Relaxed surfaces of PtAl2 (Fm-3m)

Miller indices refer to the conventional cell with roughly a = 5.9 Å. A slab's termination, or an adsorbate's site, needn't be the most stable one. Unless it was free, the lattice is the bulk crystal's, which may come from another functional.

A (110) slab (10 Al and 5 Pt atoms), relaxed in r2SCAN:
15
Lattice="4.1749 0 0 0 5.9042 0 0 0 22.5697" pbc="T T F"
Pt 0 0 7.195
Al 2.087 1.388 7.211
Al 2.087 4.516 7.211
Al 0 1.469 9.221
Pt 2.087 2.952 9.158
Al 0 4.436 9.221
Pt 0 0 11.285
Al 2.087 1.483 11.285
Al 2.087 4.421 11.285
Al 0 1.469 13.349
Al 0 4.436 13.349
Pt 2.087 2.952 13.412
Pt 0 0 15.374
Al 2.087 1.388 15.358
Al 2.087 4.516 15.358

A (110) slab with O added as an adsorbate (20 Al, 1 O and 10 Pt atoms), relaxed in r2SCAN with the first 18 atoms held:
31
Lattice="4.1749 5.9042 0 -4.1749 5.9042 0 0 0 22.5697" pbc="T T F"
Pt 0 0 5.945
Pt 0 5.904 5.945
Al -2.087 4.516 5.961
Al 2.087 4.516 5.961
Al -2.087 7.292 5.961
Al 2.087 7.292 5.961
Pt -2.087 2.952 7.908
Pt 2.087 2.952 7.908
Al 0 1.469 7.971
Al 0 4.436 7.971
Al 0 7.373 7.971
Al 0 10.34 7.971
Pt 0 0 10.035
Al -2.087 4.421 10.035
Al 2.087 4.421 10.035
Pt 0 5.904 10.035
Al -2.087 7.388 10.035
Al 2.087 7.388 10.035
Al 0.028 1.476 12.099
Pt 2.087 2.952 12.099
Al 0.028 4.429 12.099
Al -0.028 7.38 12.098
Al -0.028 10.332 12.098
Pt -2.087 2.952 12.178
Al -2.087 4.588 14.042
Al 2.088 7.221 14.042
Pt -0.001 5.906 14.113
Pt 4.174 5.903 14.113
Al 2.086 4.373 14.331
Al -2.089 7.436 14.331
O 2.077 2.952 15.307

A (110) slab with CO added as an adsorbate (20 Al, 1 C, 1 O and 10 Pt atoms), relaxed in r2SCAN with the first 18 atoms held:
32
Lattice="4.1749 5.9042 0 -4.1749 5.9042 0 0 0 22.5697" pbc="T T F"
Pt 0 0 5.945
Pt 0 5.904 5.945
Al -2.087 4.516 5.961
Al 2.087 4.516 5.961
Al -2.087 7.292 5.961
Al 2.087 7.292 5.961
Pt -2.087 2.952 7.908
Pt 2.087 2.952 7.908
Al 0 1.469 7.971
Al 0 4.436 7.971
Al 0 7.373 7.971
Al 0 10.34 7.971
Pt 0 0 10.035
Al -2.087 4.421 10.035
Al 2.087 4.421 10.035
Pt 0 5.904 10.035
Al -2.087 7.388 10.035
Al 2.087 7.388 10.035
Al 0 1.493 12.088
Pt -2.088 2.951 12.146
Pt -2.087 8.856 12.145
Al 0 10.315 12.087
Al 0 4.476 12.151
Al 0 7.329 12.153
Pt 0 0.001 14.086
Al -2.084 4.512 14.058
Al 2.083 4.512 14.058
Al -2.08 7.296 14.061
Al 2.08 7.296 14.061
Pt 0 5.9 14.412
C 0 5.87 16.331
O 0.001 5.851 17.476

A (110) slab with CO added as an adsorbate (20 Al, 1 C, 1 O and 10 Pt atoms), relaxed in r2SCAN with the first 18 atoms held:
32
Lattice="4.1749 5.9042 0 -4.1749 5.9042 0 0 0 22.5697" pbc="T T F"
Pt 0 0 5.945
Pt 0 5.904 5.945
Al -2.087 4.516 5.961
Al 2.087 4.516 5.961
Al -2.087 7.292 5.961
Al 2.087 7.292 5.961
Pt -2.087 2.952 7.908
Pt 2.087 2.952 7.908
Al 0 1.469 7.971
Al 0 4.436 7.971
Al 0 7.373 7.971
Al 0 10.34 7.971
Pt 0 0 10.035
Al -2.087 4.421 10.035
Al 2.087 4.421 10.035
Pt 0 5.904 10.035
Al -2.087 7.388 10.035
Al 2.087 7.388 10.035
Al 0.026 1.477 12.113
Pt -2.087 2.952 12.141
Pt 2.087 2.952 12.127
Al 0.026 4.427 12.113
Al -0.026 7.381 12.113
Al -0.026 10.332 12.113
Al -2.087 4.54 14.043
Al 2.087 7.268 14.043
Pt 0 0 14.139
Pt 0 5.904 14.139
Al 2.087 4.453 14.18
Al -2.087 7.355 14.18
C 2.087 2.952 15.777
O 2.087 2.952 16.939
